Relaxed structures: P63/mmc Re(0001) on P-3m1 Sm2O2Se(01-11)

14 cells of Re(0001) on 3 of Sm2O2Se(01-11), with [5-720] along [10-1-1]; the film is strained by +2.0% and −2.8% in the plane and +0.3% along its normal. The learned potential PET-MAD placed the film on the substrate, for up to three pairs of terminations. DFT then relaxed up to 6 Å on each side of the interface, with the rest of the substrate held and the rest of the film rigid, and the same atoms of each slab alone.

The interface (O36Re84Se18Sm36), relaxed in r2SCAN+rVV10:
174
Lattice="5.8902 7.7195 0 -5.8902 7.7195 0 0 0 43.2" pbc="T T F"
O -0.001 3.087 6.987
O -1.965 10.806 6.987
O 1.962 10.806 6.987
Se -1.963 7.395 7.406
Se 1.963 7.395 7.406
Se 0 15.115 7.406
Sm -3.928 9.847 7.509
Sm -0.002 9.847 7.509
Sm 3.925 9.847 7.509
Sm -0.001 5.106 7.864
Sm -1.965 12.826 7.864
Sm 1.962 12.826 7.864
O -1.964 4.166 8.56
O 1.963 4.166 8.56
O -0.001 11.886 8.56
O -3.925 9.287 9.677
O 0.002 9.287 9.677
O 3.928 9.287 9.677
Sm 0 0.562 10.348
Sm -1.964 8.282 10.348
Sm 1.963 8.282 10.348
Se -3.928 5.965 10.564
Se -0.001 5.965 10.564
Se 3.925 5.965 10.564
Sm -1.962 3.622 10.705
Sm 1.965 3.622 10.705
Sm 0.001 11.341 10.705
O 0.002 2.641 11.38
O -1.962 10.36 11.38
O 1.965 10.36 11.38
O 0 0.104 12.573
O -1.963 7.823 12.573
O 1.963 7.823 12.573
Sm -3.927 6.793 13.33
Sm 0 6.793 13.33
Sm 3.927 6.793 13.33
Se -1.963 4.494 13.465
Se 1.963 4.494 13.465
Se 0 12.214 13.465
Sm 0 2.196 13.599
Sm -1.963 9.915 13.599
Sm 1.963 9.915 13.599
O -3.927 8.885 14.356
O 0 8.885 14.356
O 3.927 8.885 14.356
O -3.927 6.325 15.626
O 0 6.325 15.626
O 3.927 6.325 15.626
Sm -1.963 5.295 16.383
Sm 1.963 5.295 16.383
Sm 0 13.014 16.383
Se 0 2.996 16.517
Se -1.963 10.716 16.517
Se 1.963 10.716 16.517
Sm -3.927 8.417 16.652
Sm 0 8.417 16.652
Sm 3.927 8.417 16.652
O -1.963 7.387 17.409
O 1.963 7.387 17.409
O 0 15.106 17.409
O -1.951 4.834 18.659
O 1.964 4.83 18.658
O -0.008 12.547 18.669
Sm -0.005 3.8 19.412
Sm -1.966 11.516 19.427
Sm 1.974 11.524 19.407
Se -3.931 9.218 19.575
Se 0.016 9.22 19.605
Se 3.914 9.201 19.589
Sm -1.95 6.938 19.686
Sm 1.965 6.921 19.678
Sm -0.006 14.638 19.697
O -3.91 5.926 20.38
O 0.016 5.927 20.407
O 3.904 5.912 20.419
O -0.064 3.326 21.658
O -1.968 11.041 21.689
O 2.017 11.058 21.657
Sm -3.954 10.045 22.463
Sm 3.923 10.048 22.503
Sm 0.007 10.112 22.497
Sm -0.027 5.422 22.692
Sm 3.915 5.432 22.702
Sm -3.896 5.456 22.658
Se 5.865 7.738 22.654
Se -1.942 7.763 22.72
Se 1.946 7.768 23
O 1.911 4.434 23.233
O 0.039 12.27 23.192
O -1.98 4.427 23.533
Re 1.602 4.166 25.329
Re 0.23 12.384 25.316
Re -0.117 15.24 25.32
Re -1.433 8.027 25.384
Re 2.838 11.343 25.419
Re -1.049 5.236 25.548
Re 1.141 6.937 25.513
Re 3.204 8.563 25.483
Re -0.504 2.517 25.562
Re -3.562 6.418 25.629
Re -3.925 9.121 25.556
Re 0.726 9.659 25.551
Re -1.814 10.753 25.556
Re 3.671 5.839 25.659
Re 0.397 1.23 27.613
Re 0.006 4.014 27.601
Re -2.557 5.072 27.639
Re 2.064 5.631 27.633
Re -0.449 6.759 27.589
Re 4.21 7.338 27.613
Re -2.936 7.863 27.646
Re 1.674 8.398 27.625
Re -0.86 9.49 27.618
Re 3.759 10.076 27.595
Re -3.391 10.632 27.614
Re 1.242 11.174 27.566
Re -1.246 12.248 27.645
Re 0.779 13.911 27.58
Re -0.56 2.507 29.904
Re 1.545 4.161 29.943
Re -0.975 5.267 29.912
Re 3.654 5.814 29.907
Re -3.5 6.369 29.905
Re 1.123 6.923 29.922
Re -1.401 8.027 29.939
Re 3.23 8.577 29.926
Re -3.933 9.132 29.926
Re 0.705 9.679 29.916
Re -1.824 10.781 29.921
Re 2.804 11.325 29.936
Re 0.293 12.435 29.931
Re -0.138 15.185 29.941
Re 0.392 1.243 32.102
Re -0.029 4 32.102
Re -2.553 5.103 32.102
Re 2.075 5.654 32.102
Re -0.45 6.757 32.102
Re 4.178 7.308 32.102
Re -2.974 7.859 32.102
Re 1.654 8.411 32.102
Re -0.87 9.514 32.102
Re 3.758 10.065 32.102
Re -3.395 10.616 32.102
Re 1.233 11.168 32.102
Re -1.291 12.271 32.102
Re 0.813 13.925 32.102
Re -0.576 2.521 34.365
Re 1.527 4.175 34.365
Re -0.997 5.278 34.365
Re 3.631 5.83 34.365
Re -3.521 6.381 34.365
Re 1.107 6.932 34.365
Re -1.418 8.035 34.365
Re 3.21 8.586 34.365
Re -3.942 9.138 34.365
Re 0.686 9.689 34.365
Re -1.838 10.792 34.365
Re 2.79 11.343 34.365
Re 0.265 12.446 34.365
Re -0.156 15.203 34.365
Re 0.384 1.248 36.497
Re -0.037 4.005 36.497
Re -2.561 5.107 36.497
Re 2.067 5.659 36.497
Re -0.458 6.762 36.497
Re 4.17 7.313 36.497
Re -2.982 7.864 36.497
Re 1.646 8.416 36.497
Re -0.878 9.519 36.497
Re 3.75 10.07 36.497
Re -3.403 10.621 36.497
Re 1.225 11.173 36.497
Re -1.299 12.276 36.497
Re 0.804 13.93 36.497

The strained slab of P63/mmc Re(0001) alone (Re84), relaxed in r2SCAN+rVV10:
84
Lattice="5.8902 7.7195 0 -5.8902 7.7195 0 0 0 25.6" pbc="T T F"
Re -0.541 2.472 7.301
Re 1.562 4.127 7.301
Re -0.963 5.229 7.301
Re 3.666 5.78 7.3
Re -3.487 6.332 7.301
Re 1.141 6.883 7.301
Re -1.383 7.986 7.301
Re 3.245 8.537 7.301
Re -3.907 9.089 7.301
Re 0.72 9.64 7.301
Re -1.804 10.743 7.301
Re 2.824 11.294 7.301
Re 0.3 12.397 7.301
Re -0.121 15.154 7.301
Re 0.428 1.2 9.408
Re 0.008 3.957 9.408
Re -2.517 5.06 9.408
Re 2.111 5.611 9.408
Re -0.413 6.714 9.408
Re 4.215 7.265 9.408
Re -2.937 7.817 9.408
Re 1.691 8.368 9.408
Re -0.834 9.471 9.408
Re 3.794 10.022 9.408
Re -3.358 10.574 9.408
Re 1.27 11.125 9.408
Re -1.254 12.228 9.408
Re 0.849 13.882 9.408
Re -0.554 2.484 11.724
Re 1.55 4.138 11.724
Re -0.974 5.241 11.724
Re 3.654 5.792 11.724
Re -3.499 6.343 11.724
Re 1.129 6.895 11.724
Re -1.395 7.998 11.724
Re 3.233 8.549 11.724
Re -3.919 9.101 11.724
Re 0.709 9.652 11.724
Re -1.816 10.755 11.724
Re 2.812 11.306 11.724
Re 0.288 12.409 11.724
Re -0.133 15.166 11.724
Re 0.403 1.223 13.91
Re -0.018 3.98 13.91
Re -2.542 5.082 13.91
Re 2.086 5.634 13.91
Re -0.439 6.737 13.91
Re 4.189 7.288 13.91
Re -2.963 7.839 13.91
Re 1.665 8.391 13.91
Re -0.859 9.493 13.91
Re 3.769 10.045 13.91
Re -3.384 10.596 13.91
Re 1.244 11.148 13.91
Re -1.28 12.251 13.91
Re 0.823 13.905 13.91
Re -0.565 2.501 16.172
Re 1.538 4.155 16.172
Re -0.986 5.258 16.172
Re 3.642 5.809 16.172
Re -3.51 6.361 16.172
Re 1.118 6.912 16.172
Re -1.407 8.015 16.172
Re 3.221 8.566 16.172
Re -3.931 9.118 16.172
Re 0.697 9.669 16.172
Re -1.827 10.772 16.172
Re 2.801 11.323 16.172
Re 0.276 12.426 16.172
Re -0.144 15.183 16.172
Re 0.395 1.228 18.305
Re -0.026 3.985 18.305
Re -2.55 5.087 18.305
Re 2.078 5.639 18.305
Re -0.447 6.742 18.305
Re 4.181 7.293 18.305
Re -2.971 7.844 18.305
Re 1.657 8.396 18.305
Re -0.867 9.498 18.305
Re 3.761 10.05 18.305
Re -3.392 10.601 18.305
Re 1.236 11.153 18.305
Re -1.288 12.255 18.305
Re 0.815 13.91 18.305
